Relaxed point defects in RhSn4 (I41/acd)

Each is one defect in a periodic cell, named by the atoms that it adds and removes. Nearby atoms may have rearranged, and its site needn't be the most stable one. Unless it was free, the lattice is the bulk crystal's, which may come from another functional.

One Rh vacancy (Rh15Sn64), relaxed in r2SCAN:
79
Lattice="3.163 3.163 -11.6027 -3.163 9.4889 11.6027 9.4889 -3.163 11.6027" pbc="T T T"
Sn 2.005 2.85 -7.233
Sn 5.083 3.55 -7.202
Sn 5.225 2.687 -4.349
Sn 2.048 3.626 -4.339
Sn 4.283 5.868 -4.341
Rh 3.177 1.568 -2.901
Rh 6.315 4.74 -2.894
Rh 3.156 7.902 -2.897
Sn 1.118 2.696 -1.462
Sn 5.214 0.436 -1.443
Sn 7.448 2.702 -1.446
Sn 4.276 3.605 -1.42
Sn 2.024 5.855 -1.432
Sn 1.123 9.034 -1.441
Sn 1.195 -0.339 1.401
Sn 4.371 0.412 1.419
Sn 10.763 0.441 1.435
Sn 1.894 2.74 1.432
Sn 8.284 2.755 1.417
Sn 5.145 3.599 1.421
Sn 1.152 5.925 1.425
Sn 7.441 5.858 1.445
Sn 4.275 6.789 1.447
Sn 2.008 9.085 1.402
Rh 6.325 1.585 2.906
Rh 3.135 4.723 2.906
Rh -0.004 7.909 2.895
Sn 5.148 -0.427 4.4
Sn 8.309 0.43 4.376
Sn 4.338 2.737 4.38
Sn 10.72 2.778 4.398
Sn 1.14 3.471 4.366
Sn 7.489 3.598 4.398
Sn -1.173 5.949 4.384
Sn 5.198 5.862 4.363
Sn 2.008 6.727 4.387
Sn 4.272 9.026 4.356
Sn 1.169 9.862 4.383
Sn 8.379 -0.443 7.233
Sn 5.2 0.458 7.242
Sn 7.437 2.714 7.24
Sn 4.282 3.603 7.24
Sn 10.594 3.638 7.25
Sn 2.029 5.861 7.232
Sn 8.344 5.904 7.219
Sn -1.12 6.786 7.247
Sn 5.196 6.761 7.217
Sn 1.145 9.019 7.244
Sn 7.467 9.055 7.209
Sn 4.32 9.908 7.22
Rh 6.331 -1.575 8.699
Rh 9.478 1.592 8.702
Rh 6.319 4.751 8.702
Rh 3.186 7.885 8.702
Sn 8.365 -2.701 10.143
Sn -1.106 9.008 10.15
Sn 7.432 0.476 10.155
Sn 5.167 2.726 10.185
Sn 2.016 3.604 10.195
Sn 8.356 3.633 10.164
Sn 4.309 5.874 10.187
Sn 1.163 6.75 10.184
Sn 7.467 6.788 10.164
Sn 5.21 9.041 10.172
Sn 8.293 0.35 13.006
Sn 7.472 3.581 13.006
Sn 5.208 5.872 13.041
Sn 8.334 6.733 13.024
Sn 2.045 6.798 13.048
Sn 4.343 9.062 13.017
Rh 6.337 1.571 14.503
Rh 3.161 4.746 14.503
Rh -0.017 7.924 14.503
Rh 6.348 7.935 14.498
Sn 5.213 3.629 15.959
Sn 7.471 5.926 15.983
Sn 4.282 6.795 15.957
Sn 7.465 6.795 18.824
Rh 6.33 4.756 20.298

One Sn vacancy (Rh16Sn63), relaxed in r2SCAN:
79
Lattice="3.163 3.163 -11.6027 -3.163 9.4889 11.6027 9.4889 -3.163 11.6027" pbc="T T T"
Sn 2.028 2.729 -7.225
Sn 5.189 3.565 -7.128
Sn 2.061 3.583 -4.349
Sn 4.32 5.865 -4.348
Sn 5.113 2.789 -4.142
Rh 3.043 1.445 -2.996
Rh 9.465 1.583 -2.882
Rh 3.155 7.898 -2.914
Sn 5.128 0.522 -1.497
Sn 7.358 2.773 -1.45
Sn 1.243 2.751 -1.444
Sn 1.905 5.99 -1.413
Sn 5.131 6.651 -1.412
Sn 1.14 9.072 -1.412
Sn 4.331 0.448 1.404
Sn 10.635 0.456 1.428
Sn 2.074 2.704 1.404
Sn 8.37 2.715 1.41
Sn 5.157 3.557 1.368
Sn 7.493 5.897 1.435
Sn 4.295 6.784 1.444
Sn 2.041 9.034 1.439
Sn 1.113 5.85 1.462
Sn 1.15 12.199 1.456
Rh 0.033 1.566 2.897
Rh 6.36 1.565 2.909
Rh 3.155 4.761 2.899
Rh -0.002 7.906 2.896
Rh 3.159 11.078 2.915
Sn 4.32 2.73 4.332
Sn 7.457 3.61 4.342
Sn 5.172 -0.424 4.378
Sn 8.383 0.447 4.366
Sn 10.638 2.714 4.351
Sn 1.155 3.567 4.375
Sn -1.125 5.875 4.374
Sn 5.196 5.881 4.366
Sn 2.035 6.78 4.381
Sn 4.309 9.059 4.392
Sn 1.142 9.911 4.386
Sn 8.339 -0.45 7.222
Sn 5.231 0.45 7.225
Sn 7.468 2.717 7.208
Sn 10.625 3.603 7.192
Sn 4.325 3.662 7.168
Sn 2.044 5.878 7.229
Sn 8.377 5.866 7.228
Sn -1.134 6.761 7.227
Sn 5.193 6.791 7.239
Sn 1.119 8.97 7.213
Sn 7.419 9.036 7.25
Sn 4.238 9.982 7.254
Rh 3.26 1.686 8.631
Rh 9.5 1.582 8.677
Rh 6.332 4.748 8.685
Rh 3.159 7.914 8.715
Rh 9.472 7.899 8.703
Sn 8.362 -2.687 10.182
Sn 7.526 0.404 10.181
Sn 5.186 2.739 10.174
Sn 8.317 3.599 10.173
Sn 4.284 5.869 10.175
Sn 1.187 6.701 10.193
Sn 7.441 6.788 10.17
Sn -1.174 9.027 10.184
Sn 5.162 9.055 10.185
Sn 8.37 0.447 13.043
Sn 7.454 3.631 13.029
Sn 5.193 5.878 13.022
Sn 8.362 6.777 13.024
Sn 4.29 9.028 13.035
Sn 2.031 6.78 13.057
Rh 6.337 1.589 14.501
Rh 3.176 4.742 14.506
Rh 6.328 7.901 14.498
Sn 5.209 3.609 15.989
Sn 7.463 5.875 15.962
Sn 4.296 6.771 15.982
Sn 7.351 6.75 18.786
